Relaxed structures from a DFT study of Mn at the coincidence interface of Rh(111) with β-Si3N4(0001)

They can include metastable forms and reference structures, such as a clean host or a free molecule. Learned potentials proposed many of the starting structures, and made any amorphous part.

A periodic cell (MnN96Rh124Si72, net moment 3.7 μB), relaxed in r2SCAN with the first 67 atoms held:
293
Lattice="13.4368 0 0 -6.7184 11.6366 0 0 0 22.7301" pbc="T T T"
Rh 10.272 2.327 1.402
Rh 6.217 4.758 1.366
Rh -0.51 6.887 1.366
Rh 3.595 9.337 1.402
Rh -5.709 11.634 1.366
Rh -0.433 11.614 1.402
Rh -0.466 2.345 1.535
Rh 4.921 2.306 1.535
Rh 8.904 4.659 1.485
Rh 2.261 6.991 1.535
Rh -1.768 9.264 1.485
Rh 6.298 9.356 1.485
Rh 11.728 0.051 1.618
Rh 7.529 2.377 1.618
Rh 0.896 9.215 1.618
Rh 3.647 0.031 1.661
Rh 8.957 0.002 1.681
Rh 2.267 2.318 1.717
Rh -1.8 4.586 1.661
Rh 0.871 4.637 1.717
Rh 3.578 4.687 1.717
Rh -3.114 6.835 1.651
Rh 4.869 7.025 1.661
Rh 7.474 7.039 1.651
Rh -4.362 9.404 1.651
N 11.208 1.064 20.898
N 2.041 1.397 20.892
N 6.912 1.42 20.898
N 4.489 4.951 20.892
N 0.186 5.294 20.892
N 8.804 5.269 20.897
N -2.246 8.872 20.897
N 6.876 9.138 20.897
N 2.033 9.158 20.898
Si 5.164 1.6 20.961
Si -1.199 2.488 20.961
Si 9.484 3.67 20.998
Si -1.53 5.523 21.014
Si 5.545 6.323 21.014
Si 2.751 7.554 20.961
Si 5.152 9.348 20.998
Si -1.201 10.26 20.998
Si -4.018 11.432 21.014
N -2.229 3.908 21.07
N 4.496 7.736 21.07
N -2.269 11.634 21.07
N 2.239 3.881 22.198
N 8.957 0.002 22.286
Si 10.708 0.246 22.33
Si 7.87 1.396 22.33
Si 1.521 2.25 22.301
N -0.155 2.424 22.279
N 4.697 2.535 22.279
Si 4.01 4.075 22.301
Si 1.185 5.318 22.301
N 2.175 6.682 22.279
N -4.48 7.76 22.282
Si 1.574 10 22.33
N 9.006 2.753 22.417
Si 8.342 6.039 22.371
N 6.59 6.101 22.415
N -1.86 6.539 22.415
Si -2.683 8.087 22.371
Si 7.775 9.152 22.371
N 4.597 10.22 22.417
N -0.169 10.305 22.417
N -4.733 10.638 22.415
Rh 6.288 1.533 3.69
Rh 11.62 1.55 3.691
Rh -3.1 8.52 3.749
Rh 2.255 8.559 3.687
Rh 0.884 1.534 3.763
Rh 3.636 1.551 3.825
Rh 8.957 1.564 3.797
Rh -0.467 3.839 3.825
Rh 4.953 3.881 3.762
Rh 7.608 3.888 3.808
Rh 10.299 3.86 3.802
Rh -1.781 6.193 3.791
Rh 0.886 6.229 3.767
Rh 3.564 6.246 3.826
Rh 6.257 6.204 3.795
Rh 8.929 6.187 3.751
Rh -0.451 8.523 3.8
Rh 4.913 8.551 3.797
Rh 7.612 8.572 3.751
Rh -4.47 10.878 3.792
Rh -1.768 10.865 3.798
Rh 0.888 10.855 3.803
Rh 3.595 10.857 3.8
Rh 6.288 10.866 3.805
Rh 2.243 3.876 3.873
Rh 2.226 0.791 5.95
Rh 10.321 0.772 5.944
Rh -0.426 5.437 5.95
Rh -4.475 7.761 5.883
Rh 4.949 0.793 5.969
Rh 7.624 0.789 5.961
Rh 12.977 0.781 5.979
Rh 0.878 3.106 6.014
Rh 3.595 3.086 6.014
Rh 6.281 3.088 5.986
Rh 8.969 3.112 5.995
Rh 11.646 3.079 5.992
Rh -3.138 5.434 5.966
Rh 2.256 5.446 6.006
Rh 4.926 5.411 5.954
Rh 7.608 5.428 5.965
Rh -1.778 7.755 5.965
Rh 0.908 7.762 5.957
Rh 3.567 7.777 5.987
Rh 6.279 7.766 5.962
Rh -5.815 10.097 5.97
Rh -3.125 10.083 5.967
Rh -0.453 10.092 5.996
Rh 2.224 10.087 5.963
Rh 4.934 10.078 5.99
Rh 0.88 0.013 8.133
Rh 3.567 0.031 8.102
Rh 6.28 4.63 8.137
Rh -1.743 4.671 8.096
Rh 4.925 6.945 8.096
Rh -3.164 7.008 8.133
Rh -0.42 7.004 8.132
Rh 7.66 7.006 8.13
Rh -4.468 9.265 8.133
Rh 6.287 0.044 8.157
Rh 8.96 0 8.156
Rh 2.238 2.324 8.165
Rh 10.347 2.307 8.156
Rh 7.662 2.368 8.204
Rh 3.595 4.647 8.157
Rh 0.907 4.674 8.163
Rh 8.999 4.675 8.18
Rh -1.805 9.342 8.187
Rh 0.85 9.325 8.174
Rh 3.549 9.296 8.156
Rh 6.274 9.273 8.179
Rh 4.95 11.588 8.187
Rh -0.419 2.326 8.272
Rh 4.931 2.34 8.273
Rh 2.231 6.971 8.263
Rh 6.341 6.205 10.184
Rh -1.809 6.272 10.187
Rh -4.514 10.805 10.182
Rh 9.034 1.588 10.325
Rh 2.248 3.876 10.293
Rh 10.488 3.862 10.295
Rh 4.822 8.406 10.292
Rh 2.14 8.612 10.329
Rh 3.607 10.809 10.324
Rh -1.825 11.007 10.305
Rh 11.658 1.409 10.361
Rh 6.414 1.624 10.356
Rh -0.498 8.605 10.43
Mn 0.91 10.925 10.439
Rh 0.949 1.476 10.504
Rh 3.567 1.7 10.504
Rh -0.286 3.832 10.52
Rh 4.981 3.95 10.514
Rh 7.693 3.922 10.476
Rh 3.483 6.094 10.508
Rh 0.82 6.223 10.513
Rh 8.998 6.215 10.456
Rh 7.602 8.5 10.471
Rh -3.144 8.561 10.464
Rh 6.297 10.784 10.455
N 2.071 1.366 12.282
Si 9.306 3.685 12.328
N 4.483 4.995 12.276
N 0.136 5.272 12.277
N 8.618 5.269 12.277
Si -1.587 5.559 12.319
Si 5.582 6.352 12.311
N -2.227 8.709 12.31
N 6.958 9.274 12.287
Si 5.247 9.488 12.324
Si -1.189 10.064 12.35
Si -4.038 11.369 12.318
N 11.214 1.216 12.387
N 6.771 1.331 12.388
Si 5.082 1.545 12.365
Si -1.202 2.581 12.368
N 11.07 3.951 12.385
Si 2.799 7.513 12.354
N 4.574 7.83 12.378
N 2.122 9.081 12.37
N -2.257 11.493 12.388
N 2.231 3.878 13.588
N 2.227 11.631 13.614
Si 10.688 0.242 13.675
Si 7.868 1.382 13.68
Si 1.549 2.277 13.677
Si 3.959 4.085 13.674
Si 1.185 5.269 13.675
Si 8.212 6.157 13.707
N 8.932 7.746 13.674
Si -2.77 7.914 13.73
Si 7.928 9.176 13.714
Si 1.562 10.002 13.682
N -0.184 2.505 13.77
N 4.634 2.472 13.764
N 8.867 2.826 13.755
N -2.049 6.344 13.79
N 6.497 6.343 13.778
N 2.242 6.663 13.761
N -0.19 10.138 13.754
N 4.721 10.292 13.754
N -4.495 10.575 13.786
N 4.475 4.907 15.148
N 11.188 1.041 15.168
N 2.001 1.417 15.15
N 6.926 1.415 15.17
Si 5.184 1.611 15.184
Si -1.208 2.451 15.186
Si 9.425 3.683 15.177
N 11.182 3.866 15.157
N 0.216 5.308 15.15
N 8.71 5.29 15.159
Si -1.538 5.473 15.198
Si 5.495 6.342 15.192
Si 2.716 7.568 15.182
N 4.463 7.767 15.153
N -2.248 8.783 15.171
N 2.012 9.172 15.168
N 6.931 9.189 15.165
Si 5.183 9.38 15.177
Si -1.205 10.202 15.182
Si -3.99 11.451 15.194
N -2.239 11.634 15.157
Si 10.697 0.191 16.599
Si 7.911 1.415 16.6
Si 1.523 2.267 16.594
N -0.227 2.441 16.621
N 4.707 2.466 16.621
N 8.934 2.848 16.626
N 2.232 3.878 16.579
Si 3.981 4.069 16.594
Si 1.192 5.297 16.594
Si 8.239 6.146 16.604
N -2.013 6.339 16.637
N 6.485 6.322 16.63
N 2.219 6.726 16.619
N 8.949 7.755 16.607
Si -2.74 7.945 16.614
Si 7.91 9.175 16.608
Si 1.525 10.027 16.599
N -0.229 10.194 16.626
N 4.708 10.225 16.626
N -4.498 10.607 16.635
N 2.232 11.635 16.59
N 11.207 1.026 18.045
N 1.997 1.408 18.04
N 6.937 1.438 18.047
N 4.493 4.907 18.039
N 0.214 5.32 18.041
N 8.716 5.288 18.047
N 1.996 9.171 18.045
Si 5.183 1.608 18.062
Si -1.206 2.46 18.062
Si 9.445 3.687 18.073
N 11.192 3.88 18.087
Si -1.538 5.492 18.088
Si 5.518 6.338 18.085
Si 2.727 7.567 18.061
N 4.476 7.757 18.085
N -2.229 8.788 18.053
N 6.932 9.195 18.051
Si 5.181 9.366 18.074
Si -1.205 10.219 18.076
Si -3.996 11.441 18.086
N -2.246 11.635 18.087
N 8.955 0.001 19.508
Si 10.704 0.184 19.482
Si 7.923 1.424 19.481
Si 1.522 2.268 19.476
N -0.228 2.452 19.493
N 4.705 2.459 19.494
N 8.959 2.844 19.524
N 2.237 3.88 19.489
Si 3.99 4.066 19.477
Si 1.199 5.305 19.476
Si 8.255 6.144 19.492
N 6.505 6.318 19.531
N -2.01 6.357 19.534
N 2.232 6.728 19.494
N 8.955 7.758 19.514
Si -2.736 7.959 19.496
Si 7.907 9.171 19.493
Si 1.521 10.031 19.481
N -0.227 10.219 19.523
N 4.696 10.212 19.524
N -4.505 10.6 19.533

A periodic cell (MnN96Rh124Si72, net moment 2.1 μB), relaxed in r2SCAN with the first 67 atoms held:
293
Lattice="13.4368 0 0 -6.7184 11.6366 0 0 0 22.7301" pbc="T T T"
Rh 10.272 2.327 1.402
Rh 6.217 4.758 1.366
Rh -0.51 6.887 1.366
Rh 3.595 9.337 1.402
Rh -5.709 11.634 1.366
Rh -0.433 11.614 1.402
Rh -0.466 2.345 1.535
Rh 4.921 2.306 1.535
Rh 8.904 4.659 1.485
Rh 2.261 6.991 1.535
Rh -1.768 9.264 1.485
Rh 6.298 9.356 1.485
Rh 11.728 0.051 1.618
Rh 7.529 2.377 1.618
Rh 0.896 9.215 1.618
Rh 3.647 0.031 1.661
Rh 8.957 0.002 1.681
Rh 2.267 2.318 1.717
Rh -1.8 4.586 1.661
Rh 0.871 4.637 1.717
Rh 3.578 4.687 1.717
Rh -3.114 6.835 1.651
Rh 4.869 7.025 1.661
Rh 7.474 7.039 1.651
Rh -4.362 9.404 1.651
N 11.208 1.064 20.898
N 2.041 1.397 20.892
N 6.912 1.42 20.898
N 4.489 4.951 20.892
N 0.186 5.294 20.892
N 8.804 5.269 20.897
N -2.246 8.872 20.897
N 6.876 9.138 20.897
N 2.033 9.158 20.898
Si 5.164 1.6 20.961
Si -1.199 2.488 20.961
Si 9.484 3.67 20.998
Si -1.53 5.523 21.014
Si 5.545 6.323 21.014
Si 2.751 7.554 20.961
Si 5.152 9.348 20.998
Si -1.201 10.26 20.998
Si -4.018 11.432 21.014
N -2.229 3.908 21.07
N 4.496 7.736 21.07
N -2.269 11.634 21.07
N 2.239 3.881 22.198
N 8.957 0.002 22.286
Si 10.708 0.246 22.33
Si 7.87 1.396 22.33
Si 1.521 2.25 22.301
N -0.155 2.424 22.279
N 4.697 2.535 22.279
Si 4.01 4.075 22.301
Si 1.185 5.318 22.301
N 2.175 6.682 22.279
N -4.48 7.76 22.282
Si 1.574 10 22.33
N 9.006 2.753 22.417
Si 8.342 6.039 22.371
N 6.59 6.101 22.415
N -1.86 6.539 22.415
Si -2.683 8.087 22.371
Si 7.775 9.152 22.371
N 4.597 10.22 22.417
N -0.169 10.305 22.417
N -4.733 10.638 22.415
Rh 6.283 1.539 3.691
Rh 11.616 1.557 3.688
Rh -3.104 8.523 3.748
Rh 2.247 8.563 3.697
Rh 7.606 8.575 3.749
Rh 0.88 1.537 3.762
Rh 3.625 1.559 3.824
Rh 8.953 1.569 3.796
Rh -0.473 3.845 3.829
Rh 4.947 3.885 3.765
Rh 7.6 3.893 3.807
Rh 10.295 3.864 3.805
Rh -1.783 6.199 3.793
Rh 0.879 6.232 3.759
Rh 6.25 6.207 3.793
Rh 8.925 6.19 3.75
Rh 3.556 6.25 3.824
Rh -0.453 8.527 3.81
Rh 4.907 8.554 3.795
Rh -4.477 10.883 3.791
Rh -1.773 10.873 3.803
Rh 0.882 10.859 3.797
Rh 3.59 10.864 3.8
Rh 6.279 10.869 3.81
Rh 2.237 3.889 3.878
Rh -4.483 7.767 5.881
Rh 2.221 0.799 5.951
Rh 4.949 0.798 5.984
Rh 7.617 0.797 5.954
Rh 10.303 0.773 5.957
Rh 12.971 0.792 5.973
Rh 0.872 3.114 6.014
Rh 3.588 3.093 6.011
Rh 6.272 3.098 5.985
Rh 8.961 3.123 5.993
Rh 11.638 3.085 5.993
Rh -0.43 5.449 5.955
Rh 4.918 5.422 5.956
Rh 7.6 5.436 5.965
Rh 10.292 5.442 5.966
Rh 2.249 5.459 6.013
Rh -1.786 7.761 5.97
Rh 0.902 7.781 5.989
Rh 3.555 7.784 5.989
Rh 6.268 7.773 5.961
Rh -5.823 10.102 5.968
Rh -3.136 10.088 5.964
Rh -0.466 10.097 5.99
Rh 2.217 10.089 5.96
Rh 4.934 10.087 5.976
Rh 0.868 0.019 8.129
Rh 3.55 0.039 8.093
Rh 8.949 0.01 8.135
Rh 6.267 4.642 8.14
Rh -1.753 4.679 8.1
Rh -3.18 7.016 8.133
Rh -0.429 7.01 8.141
Rh 4.908 6.961 8.098
Rh 7.645 7.017 8.126
Rh -4.484 9.274 8.13
Rh 6.263 0.056 8.151
Rh 2.225 2.338 8.169
Rh 10.33 2.316 8.159
Rh 7.646 2.383 8.195
Rh 0.899 4.682 8.166
Rh 3.585 4.662 8.168
Rh 8.988 4.682 8.181
Rh -1.827 9.343 8.179
Rh 0.853 9.328 8.242
Rh 3.549 9.309 8.15
Rh 6.257 9.279 8.183
Rh 4.942 11.598 8.178
Rh -0.431 2.333 8.268
Rh 4.913 2.358 8.274
Rh 2.226 7 8.304
Rh 6.324 6.222 10.179
Rh -1.832 6.276 10.188
Rh -4.523 10.815 10.175
Rh 8.993 1.579 10.337
Rh 2.232 3.892 10.299
Rh 10.47 3.855 10.291
Rh 4.769 8.409 10.3
Rh 3.548 10.832 10.295
Rh 0.845 10.945 10.328
Rh -1.856 11.036 10.291
Rh 11.638 1.417 10.362
Rh 6.377 1.662 10.372
Rh -0.534 8.587 10.437
Mn 2.041 8.692 10.432
Rh 6.244 10.787 10.428
Rh 0.927 1.467 10.514
Rh 3.541 1.718 10.523
Rh -0.304 3.819 10.509
Rh 7.679 3.945 10.48
Rh 4.973 3.962 10.507
Rh 3.434 6.133 10.525
Rh 0.788 6.228 10.494
Rh 8.985 6.215 10.457
Rh 7.601 8.511 10.47
Rh -3.183 8.565 10.476
N 2.084 1.354 12.279
Si 9.315 3.664 12.325
N 4.494 4.992 12.284
N 8.62 5.247 12.275
N 0.149 5.274 12.283
Si -1.573 5.545 12.314
Si 5.604 6.339 12.315
N -2.175 8.708 12.285
N 2.113 8.996 12.341
N 6.982 9.246 12.296
Si 5.279 9.472 12.32
Si -1.134 10.083 12.319
Si -4.023 11.353 12.314
N 11.239 1.201 12.389
N 6.774 1.327 12.387
Si 5.081 1.536 12.372
Si -1.185 2.569 12.368
N 11.081 3.938 12.381
Si 2.854 7.448 12.398
N 4.604 7.818 12.4
N -2.242 11.483 12.383
N 2.243 3.866 13.587
N 2.245 11.599 13.596
Si 10.704 0.225 13.669
Si 7.882 1.355 13.672
Si 1.564 2.265 13.677
Si 3.97 4.078 13.677
Si 1.192 5.252 13.683
Si 8.234 6.146 13.706
N 8.963 7.734 13.663
Si -2.736 7.91 13.711
Si 7.951 9.158 13.717
Si 1.585 9.964 13.659
N -0.165 10.125 13.744
N 4.734 10.274 13.746
N -0.169 2.498 13.77
N 4.642 2.463 13.769
N 8.881 2.803 13.754
N -2.033 6.334 13.784
N 6.519 6.332 13.783
N 2.268 6.63 13.797
N -4.478 10.562 13.784
N 11.2 1.028 15.162
N 2.013 1.405 15.15
N 6.94 1.398 15.166
Si 5.199 1.6 15.185
Si -1.198 2.44 15.183
Si 9.435 3.668 15.174
N 11.192 3.855 15.153
N 4.491 4.897 15.151
N 0.223 5.296 15.156
N 8.726 5.279 15.158
Si -1.529 5.463 15.195
Si 5.513 6.33 15.194
Si 2.733 7.552 15.201
N 4.479 7.755 15.161
N -2.228 8.774 15.159
N 2.027 9.155 15.162
N 6.947 9.177 15.164
Si 5.198 9.368 15.174
Si -1.185 10.191 15.169
Si -3.974 11.439 15.193
N -2.222 11.622 15.151
Si 10.707 0.182 16.595
Si 7.921 1.404 16.598
Si 1.533 2.258 16.593
N -0.219 2.432 16.619
N 4.718 2.457 16.619
N 8.942 2.839 16.626
N 2.242 3.869 16.579
Si 3.992 4.06 16.595
Si 1.2 5.287 16.599
Si 8.252 6.138 16.603
N -2.005 6.331 16.633
N 6.498 6.313 16.633
N 2.228 6.715 16.633
N 8.96 7.748 16.602
Si -2.728 7.939 16.605
Si 7.922 9.168 16.609
Si 1.536 10.017 16.591
N -0.217 10.184 16.62
N 4.719 10.216 16.621
N -4.486 10.599 16.634
N 2.243 11.625 16.585
N 11.213 1.02 18.042
N 2.003 1.402 18.041
N 6.944 1.431 18.045
N 4.5 4.902 18.039
N 0.219 5.313 18.043
N 8.725 5.283 18.049
N -2.222 8.783 18.047
N 2.004 9.166 18.044
Si 5.191 1.602 18.062
Si -1.2 2.454 18.06
Si 9.451 3.681 18.073
N 11.197 3.875 18.085
Si -1.533 5.487 18.087
Si 5.526 6.333 18.085
Si 2.733 7.563 18.068
N 4.483 7.752 18.088
N 6.939 9.191 18.05
Si 5.188 9.361 18.073
Si -1.197 10.213 18.07
Si -3.988 11.436 18.086
N -2.239 11.629 18.084
Si 10.707 0.181 19.48
Si 7.926 1.421 19.481
Si 1.524 2.265 19.475
N -0.226 2.449 19.493
N 4.709 2.456 19.492
N 8.962 2.841 19.525
N 2.24 3.877 19.49
Si 3.993 4.063 19.476
Si 1.201 5.301 19.478
Si 8.259 6.142 19.491
N 6.509 6.315 19.532
N -2.008 6.355 19.532
N 2.235 6.725 19.498
N -4.479 7.756 19.513
Si -2.731 7.958 19.492
Si 7.91 9.169 19.494
Si 1.524 10.029 19.478
N -0.224 10.216 19.522
N 4.7 10.21 19.522
N -4.501 10.597 19.534
N 2.24 11.635 19.507

A slab (MnN96Rh124Si72, net moment 1.1 μB), relaxed in r2SCAN with the first 67 atoms held:
293
Lattice="13.4368 0 0 -6.7184 11.6366 0 0 0 34" pbc="T T F"
N 11.208 1.063 15.329
N 2.041 1.396 15.323
N 6.912 1.42 15.329
N 4.489 4.951 15.323
N 0.187 5.293 15.323
N 8.804 5.268 15.328
N -2.246 8.872 15.328
N 6.876 9.137 15.328
N 2.033 9.157 15.329
Si 5.164 1.599 15.392
Si -1.199 2.487 15.392
Si 9.484 3.669 15.429
Si -1.53 5.523 15.445
Si 5.546 6.323 15.445
Si 2.751 7.554 15.392
Si 5.152 9.348 15.429
Si -1.201 10.26 15.429
Si -4.018 11.432 15.445
N -2.229 3.907 15.501
N 4.496 7.736 15.501
N -2.269 11.634 15.501
N 2.239 3.88 16.629
N 8.957 0.001 16.717
Si 1.521 2.249 16.732
N -0.155 2.424 16.71
N 4.697 2.535 16.71
Si 4.01 4.074 16.732
Si 1.185 5.317 16.732
N 2.175 6.682 16.71
N -4.48 7.759 16.713
Si 10.708 0.245 16.761
Si 7.87 1.396 16.761
N 9.006 2.753 16.848
Si 8.342 6.039 16.802
N 6.59 6.101 16.846
N -1.86 6.539 16.846
Si -2.683 8.087 16.802
Si 7.775 9.151 16.802
Si 1.574 9.999 16.761
N 4.597 10.22 16.848
N -0.169 10.304 16.848
N -4.733 10.638 16.846
Rh 6.217 4.757 18.527
Rh -0.51 6.887 18.527
Rh -5.709 11.633 18.527
Rh 10.272 2.327 18.563
Rh 8.904 4.658 18.646
Rh -1.767 9.263 18.646
Rh 3.595 9.336 18.563
Rh 6.298 9.356 18.646
Rh -0.433 11.614 18.563
Rh -0.466 2.344 18.696
Rh 4.921 2.306 18.696
Rh 2.261 6.99 18.696
Rh 3.647 0.03 18.823
Rh 8.957 0.001 18.842
Rh 11.728 0.05 18.779
Rh 7.529 2.376 18.779
Rh -1.799 4.586 18.823
Rh -3.114 6.835 18.813
Rh 4.869 7.025 18.823
Rh 7.474 7.038 18.813
Rh 0.896 9.214 18.779
Rh -4.362 9.404 18.813
Rh 2.267 2.317 18.878
Rh 0.871 4.637 18.878
Rh 3.578 4.686 18.878
N 4.478 -0.001 6.502
N -2.242 3.881 6.502
N 4.48 7.76 6.501
N 11.189 1.039 6.701
N 2.023 1.425 6.703
N 6.943 1.414 6.7
N 4.473 4.921 6.702
N 0.221 5.295 6.703
N 8.74 5.308 6.707
N -2.248 8.797 6.707
N 2.022 9.186 6.7
N 6.943 9.172 6.707
Si 5.361 1.446 6.944
Si 12.007 2.393 6.943
Si 2.786 7.801 6.942
Si -1.43 10.15 6.95
Si 2.787 0.04 6.952
Si 9.504 3.922 6.95
Si -1.36 5.325 6.952
Si 5.29 6.274 6.951
Si 5.361 9.204 6.95
N 8.957 0.001 8.095
Si 10.698 0.184 8.064
Si 7.929 1.417 8.064
Si 1.528 2.28 8.064
N 2.239 3.88 8.095
Si 3.98 4.064 8.064
Si 1.209 5.296 8.064
Si 8.245 6.16 8.071
N -4.48 7.759 8.102
Si -2.739 7.942 8.071
Si 7.928 9.175 8.071
Si 1.527 10.039 8.064
N 4.666 2.42 8.159
N -0.239 2.508 8.159
N 9.008 2.833 8.166
N -2.054 6.299 8.169
N 6.48 6.388 8.169
N 2.289 6.712 8.158
N 4.666 10.178 8.166
N -0.239 10.266 8.166
N -4.428 10.59 8.169
N 4.479 0.001 9.572
N 11.226 0.994 9.583
N 1.966 1.418 9.584
N 6.963 1.469 9.583
Si 5.214 1.614 9.627
Si -1.211 2.436 9.627
Si 9.432 3.711 9.636
N -2.241 3.88 9.572
N 4.508 4.875 9.584
N 0.243 5.348 9.584
N 8.683 5.297 9.59
Si -1.506 5.494 9.639
Si 5.509 6.316 9.639
Si 2.713 7.59 9.627
N 4.479 7.759 9.572
N -2.211 8.752 9.59
N 1.964 9.177 9.583
N 6.962 9.227 9.59
Si 5.214 9.372 9.636
Si -1.211 10.194 9.636
Si -4.005 11.467 9.639
N 8.957 0.001 11.034
Si 10.702 0.185 11.024
Si 7.925 1.42 11.024
Si 1.527 2.274 11.025
N 2.239 3.88 11.038
Si 3.985 4.066 11.025
Si 1.204 5.299 11.025
Si 8.246 6.154 11.033
N -4.479 7.759 11.044
Si -2.734 7.945 11.033
Si 7.923 9.177 11.033
Si 1.526 10.034 11.024
N -0.227 2.454 11.05
N 4.707 2.458 11.05
N 8.956 2.85 11.063
N -2.012 6.338 11.067
N 6.493 6.333 11.067
N 2.236 6.729 11.05
N -0.228 10.212 11.063
N 4.706 10.214 11.063
N -4.483 10.606 11.067
N 4.475 -0.001 12.518
N 11.214 1.024 12.472
N 1.995 1.408 12.472
N 6.943 1.444 12.472
Si 5.189 1.607 12.495
Si -1.205 2.461 12.495
Si 9.451 3.693 12.512
N -2.24 3.884 12.518
N 4.502 4.905 12.472
N 0.22 5.327 12.472
N 8.72 5.291 12.479
Si -1.53 5.494 12.52
Si 5.521 6.337 12.52
Si 2.732 7.572 12.495
N 4.481 7.757 12.518
N -2.224 8.787 12.48
N 1.996 9.172 12.472
N 6.939 9.199 12.48
Si 5.189 9.364 12.513
Si -1.206 10.219 12.512
Si -3.993 11.446 12.52
N 8.957 0.001 13.941
Si 10.706 0.185 13.91
Si 7.924 1.424 13.911
Si 1.523 2.269 13.908
N -0.227 2.453 13.924
N 4.708 2.458 13.924
N 2.239 3.88 13.928
Si 3.992 4.066 13.908
Si 1.202 5.305 13.908
Si 8.258 6.146 13.924
N 2.236 6.729 13.924
N -4.48 7.759 13.947
Si -2.733 7.96 13.924
Si 7.91 9.171 13.924
Si 1.524 10.032 13.911
N 8.962 2.843 13.956
N 6.508 6.32 13.964
N -2.008 6.358 13.964
N -0.225 10.221 13.956
N 4.698 10.213 13.956
N -4.502 10.6 13.964
Rh 6.28 1.53 20.846
Rh 11.624 1.549 20.845
Rh 2.25 8.549 20.846
Rh 0.89 1.525 20.921
Rh 4.948 3.885 20.92
Rh 0.877 6.218 20.919
Rh 8.921 6.186 20.914
Rh -3.104 8.508 20.913
Rh 7.617 8.569 20.913
Rh 3.631 1.541 20.978
Rh 8.953 1.554 20.96
Rh -0.479 3.837 20.978
Rh 2.239 3.873 21.032
Rh 7.6 3.889 20.967
Rh 10.285 3.852 20.954
Rh -1.786 6.184 20.963
Rh 3.564 6.249 20.978
Rh 6.25 6.205 20.964
Rh -0.454 8.51 20.967
Rh 4.916 8.556 20.95
Rh -4.467 10.873 20.963
Rh -1.766 10.854 20.954
Rh 0.891 10.851 20.96
Rh 3.59 10.858 20.963
Rh 6.29 10.863 20.968
Rh -0.442 0.771 23.136
Rh 2.244 0.774 23.145
Rh 4.943 0.771 23.143
Rh 7.615 0.774 23.127
Rh 10.304 0.767 23.126
Rh 6.267 3.103 23.137
Rh 11.636 3.082 23.146
Rh -0.448 5.42 23.145
Rh 4.92 5.428 23.145
Rh 10.288 5.413 23.131
Rh 0.89 7.748 23.137
Rh 3.574 7.768 23.143
Rh 6.267 7.77 23.129
Rh 8.957 7.752 23.093
Rh -3.12 10.074 23.132
Rh 2.234 10.079 23.128
Rh 0.884 3.098 23.165
Rh 3.587 3.09 23.166
Rh 8.947 3.095 23.152
Rh 2.244 5.437 23.164
Rh 7.596 5.432 23.153
Rh -1.789 7.735 23.153
Rh -5.809 10.091 23.156
Rh -0.442 10.072 23.152
Rh 4.931 10.09 23.153
Rh 11.637 0.001 25.333
Rh -0.457 2.318 25.308
Rh 2.241 2.324 25.336
Rh 4.933 2.315 25.308
Rh 7.612 2.308 25.332
Rh 10.294 2.311 25.313
Rh 0.897 4.645 25.335
Rh 3.577 4.649 25.333
Rh 8.954 4.646 25.321
Rh -1.792 4.655 25.323
Rh 6.262 4.654 25.323
Rh -3.146 6.973 25.299
Rh -0.45 6.967 25.324
Rh 2.241 6.986 25.307
Rh 4.931 6.972 25.323
Rh 7.616 6.987 25.298
Rh -4.472 9.297 25.301
Rh -1.788 9.302 25.323
Rh 0.904 9.31 25.333
Rh 3.58 9.315 25.314
Rh 6.27 9.306 25.323
Rh -5.815 11.635 25.324
Rh -3.143 11.627 25.324
Rh -0.439 11.63 25.313
Mn 2.239 11.63 25.317
Rh 0.894 1.549 27.474
Rh 3.587 1.546 27.477
Rh 6.275 1.543 27.47
Rh 8.955 1.542 27.464
Rh 11.637 1.549 27.47
Rh -0.454 3.874 27.479
Rh 2.239 3.877 27.491
Rh 4.926 3.875 27.473
Rh 7.608 3.881 27.476
Rh 10.303 3.88 27.474
Rh -1.794 6.207 27.466
Rh 0.896 6.205 27.472
Rh 3.584 6.208 27.477
Rh 6.275 6.203 27.466
Rh 8.957 6.203 27.461
Rh -3.136 8.53 27.463
Rh -0.45 8.523 27.478
Rh 2.242 8.539 27.468
Rh 4.928 8.526 27.474
Rh 7.615 8.529 27.464
Rh -4.483 10.856 27.468
Rh -1.797 10.858 27.474
Rh 0.9 10.86 27.465
Rh 3.58 10.864 27.466
Rh 6.277 10.861 27.476
